Relaxed surfaces of SbSe10Bi15NdO (Pm)

Miller indices refer to the conventional cell with roughly a = 14.6 Å, b = 4.2 Å, c = 14.7 Å, beta = 107.1°. A slab's termination, or an adsorbate's site, needn't be the most stable one. Unless it was free, the lattice is the bulk crystal's, which may come from another functional.

A (001) slab (15 Bi, 1 Nd, 1 O, 1 Sb and 10 Se atoms), relaxed in RPBE with the first 12 atoms held:
28
Lattice="4.2011 0 0 0 14.5048 0 0 0 27.373" pbc="T T F"
Se 0 2.513 11.136
Se 2.101 6.182 11.132
Se 2.101 13.269 11.418
Se 0 9.589 11.457
Bi 0 4.898 13.045
Bi 2.101 8.454 13.324
Bi 2.101 1.258 13.357
Bi 0 12.177 13.409
Se 2.101 3.787 14.673
Se 0 7.172 14.843
Se 2.101 10.854 14.917
Sb 0 0.125 15.161
Se 0 5.015 7.673
Se 2.101 1.157 7.766
Se 0 11.922 7.848
O 2.101 8.618 8.69
Nd 0 7.634 9.14
Bi 2.101 3.766 9.202
Bi 0 0.026 9.354
Bi 2.101 10.799 9.468
Bi 2.101 13.356 17.688
Bi 0 2.715 18.207
Bi 0 9.541 18.254
Bi 2.101 6.08 18.788
Bi 2.101 1.12 19.743
Bi 0 12.231 19.67
Bi 2.101 8.725 20.322
Bi 0 4.725 20.532

A (001) slab with H added as an adsorbate (30 Bi, 1 H, 2 Nd, 2 O, 2 Sb and 20 Se atoms), relaxed in RPBE with the first 36 atoms held:
57
Lattice="8.4023 0 0 0 14.5048 0 0 0 27.373" pbc="T T F"
Bi 0 4.725 5.591
Bi 4.201 4.725 5.591
Bi 2.101 8.725 5.801
Bi 6.302 8.725 5.801
Bi 2.101 1.12 6.379
Bi 6.302 1.12 6.379
Bi 0 12.231 6.453
Bi 4.201 12.231 6.453
Bi 2.101 6.08 7.334
Bi 6.302 6.08 7.334
Bi 0 2.715 7.916
Bi 4.201 2.715 7.916
Bi 0 9.541 7.869
Bi 4.201 9.541 7.869
Bi 2.101 13.356 8.435
Bi 6.302 13.356 8.435
Sb 0 0.125 10.962
Sb 4.201 0.125 10.962
Se 2.101 10.854 11.206
Se 6.302 10.854 11.206
Se 0 7.172 11.28
Se 4.201 7.172 11.28
Se 2.101 3.787 11.45
Se 6.302 3.787 11.45
Bi 0 12.177 12.714
Bi 4.201 12.177 12.714
Bi 2.101 1.258 12.766
Bi 6.302 1.258 12.766
Bi 2.101 8.454 12.799
Bi 6.302 8.454 12.799
Bi 0 4.898 13.078
Bi 4.201 4.898 13.078
Se 0 9.589 14.666
Se 4.201 9.589 14.666
Se 2.101 13.269 14.705
Se 6.302 13.269 14.705
Se 6.302 6.136 15.049
Se 2.101 6.189 15.049
Se 0.006 2.538 15.075
Se 4.195 2.538 15.075
Bi 2.101 11.073 16.476
Bi 6.302 10.885 16.564
Bi 4.217 0.142 16.807
Bi 8.386 0.142 16.807
Nd 4.32 7.554 16.95
Nd 8.283 7.554 16.95
Bi 2.101 3.804 16.952
Bi 6.302 3.763 16.984
O 6.302 8.55 17.445
O 2.101 8.416 17.739
Se 0.019 11.958 18.207
Se 4.183 11.958 18.207
Se 2.101 1.178 18.415
Se 6.302 1.163 18.451
Se 4.22 5.035 18.516
Se 8.384 5.035 18.516
H 2.101 8.725 18.663

A (001) slab (30 Bi, 2 Nd, 2 O, 2 Sb and 20 Se atoms), relaxed in RPBE with the first 36 atoms held:
56
Lattice="8.4023 0 0 0 14.5048 0 0 0 27.373" pbc="T T F"
Bi 0 4.725 5.591
Bi 4.201 4.725 5.591
Bi 2.101 8.725 5.801
Bi 6.302 8.725 5.801
Bi 2.101 1.12 6.379
Bi 6.302 1.12 6.379
Bi 0 12.231 6.453
Bi 4.201 12.231 6.453
Bi 2.101 6.08 7.334
Bi 6.302 6.08 7.334
Bi 0 2.715 7.916
Bi 4.201 2.715 7.916
Bi 0 9.541 7.869
Bi 4.201 9.541 7.869
Bi 2.101 13.356 8.435
Bi 6.302 13.356 8.435
Sb 0 0.125 10.962
Sb 4.201 0.125 10.962
Se 2.101 10.854 11.206
Se 6.302 10.854 11.206
Se 0 7.172 11.28
Se 4.201 7.172 11.28
Se 2.101 3.787 11.45
Se 6.302 3.787 11.45
Bi 0 12.177 12.714
Bi 4.201 12.177 12.714
Bi 2.101 1.258 12.766
Bi 6.302 1.258 12.766
Bi 2.101 8.454 12.799
Bi 6.302 8.454 12.799
Bi 0 4.898 13.078
Bi 4.201 4.898 13.078
Se 0 9.589 14.666
Se 4.201 9.589 14.666
Se 2.101 13.269 14.705
Se 6.302 13.269 14.705
Se -0.001 2.47 14.976
Se 4.202 2.47 14.976
Se 2.101 6.155 15.009
Se 6.302 6.158 15.008
Bi 2.101 10.799 16.65
Bi 6.302 10.793 16.66
Bi 4.202 0.015 16.776
Bi 8.401 0.015 16.776
Bi 2.101 3.744 16.912
Bi 6.302 3.75 16.918
Nd 0.003 7.628 16.98
Nd 4.199 7.628 16.98
O 2.101 8.611 17.426
O 6.302 8.614 17.432
Se 0.003 11.907 18.283
Se 4.198 11.907 18.283
Se 2.101 1.14 18.366
Se 6.302 1.138 18.367
Se 0.002 4.996 18.443
Se 4.199 4.996 18.443

A (001) slab with OH added as an adsorbate (30 Bi, 1 H, 2 Nd, 3 O, 2 Sb and 20 Se atoms), relaxed in RPBE with the first 36 atoms held:
58
Lattice="8.4023 0 0 0 14.5048 0 0 0 27.373" pbc="T T F"
Bi 0 4.725 5.591
Bi 4.201 4.725 5.591
Bi 2.101 8.725 5.801
Bi 6.302 8.725 5.801
Bi 2.101 1.12 6.379
Bi 6.302 1.12 6.379
Bi 0 12.231 6.453
Bi 4.201 12.231 6.453
Bi 2.101 6.08 7.334
Bi 6.302 6.08 7.334
Bi 0 2.715 7.916
Bi 4.201 2.715 7.916
Bi 0 9.541 7.869
Bi 4.201 9.541 7.869
Bi 2.101 13.356 8.435
Bi 6.302 13.356 8.435
Sb 0 0.125 10.962
Sb 4.201 0.125 10.962
Se 2.101 10.854 11.206
Se 6.302 10.854 11.206
Se 0 7.172 11.28
Se 4.201 7.172 11.28
Se 2.101 3.787 11.45
Se 6.302 3.787 11.45
Bi 0 12.177 12.714
Bi 4.201 12.177 12.714
Bi 2.101 1.258 12.766
Bi 6.302 1.258 12.766
Bi 2.101 8.454 12.799
Bi 6.302 8.454 12.799
Bi 0 4.898 13.078
Bi 4.201 4.898 13.078
Se 0 9.589 14.666
Se 4.201 9.589 14.666
Se 2.101 13.269 14.705
Se 6.302 13.269 14.705
Se 0 2.406 14.898
Se 4.201 2.406 14.853
Se 2.165 6.115 14.927
Se 6.238 6.115 14.927
Bi 2.11 10.746 16.628
Bi 6.292 10.746 16.628
Bi 0 14.445 16.785
Bi 4.201 14.451 16.784
Bi 2.098 3.731 16.861
Bi 6.304 3.731 16.861
Nd 4.201 7.589 16.962
O 2.222 8.663 17.49
O 6.18 8.663 17.49
Nd 0 7.852 17.938
Se 2.097 1.132 18.329
Se 6.305 1.132 18.329
Se 0 11.846 18.279
Se 4.201 11.941 18.259
Se 0 4.819 18.438
Se 4.201 4.927 18.414
O 0 8.16 20.007
H 0 8.372 20.947

A (001) slab with OH added as an adsorbate (30 Bi, 1 H, 2 Nd, 3 O, 2 Sb and 20 Se atoms), relaxed in RPBE with the first 40 atoms held:
58
Lattice="8.4023 0 0 0 14.5048 0 0 0 27.373" pbc="T T F"
Se 0 5.015 6.423
Se 4.201 5.015 6.423
Se 2.101 1.157 6.516
Se 6.302 1.157 6.516
Se 0 11.922 6.598
Se 4.201 11.922 6.598
O 2.101 8.618 7.44
O 6.302 8.618 7.44
Nd 0 7.634 7.89
Nd 4.201 7.634 7.89
Bi 2.101 3.766 7.952
Bi 6.302 3.766 7.952
Bi 0 0.026 8.104
Bi 4.201 0.026 8.104
Bi 2.101 10.799 8.218
Bi 6.302 10.799 8.218
Se 0 2.513 9.886
Se 4.201 2.513 9.886
Se 2.101 6.182 9.882
Se 6.302 6.182 9.882
Se 0 9.589 10.207
Se 4.201 9.589 10.207
Se 2.101 13.269 10.168
Se 6.302 13.269 10.168
Bi 0 4.898 11.795
Bi 4.201 4.898 11.795
Bi 2.101 1.258 12.107
Bi 6.302 1.258 12.107
Bi 2.101 8.454 12.074
Bi 6.302 8.454 12.074
Bi 0 12.177 12.159
Bi 4.201 12.177 12.159
Se 2.101 3.787 13.423
Se 6.302 3.787 13.423
Se 0 7.172 13.593
Se 4.201 7.172 13.593
Se 2.101 10.854 13.667
Se 6.302 10.854 13.667
Sb 0 0.125 13.911
Sb 4.201 0.125 13.911
Bi 5.798 13.417 16.283
Bi 8.019 2.895 16.637
Bi 3.785 2.851 16.651
Bi 1.456 13.407 16.904
Bi 1.574 6.51 17.407
Bi 5.879 6.488 17.378
Bi 3.71 9.756 17.421
Bi 7.841 10.05 17.654
Bi 5.929 1.306 18.214
Bi 1.686 1.532 18.435
Bi 3.917 12.574 18.572
Bi 3.74 4.925 18.918
Bi 7.924 4.861 18.987
Bi 8.081 12.609 19.344
Bi 5.756 8.711 19.446
Bi 1.614 8.817 19.431
O 1.307 11.837 20.611
H 1.183 12.193 21.509
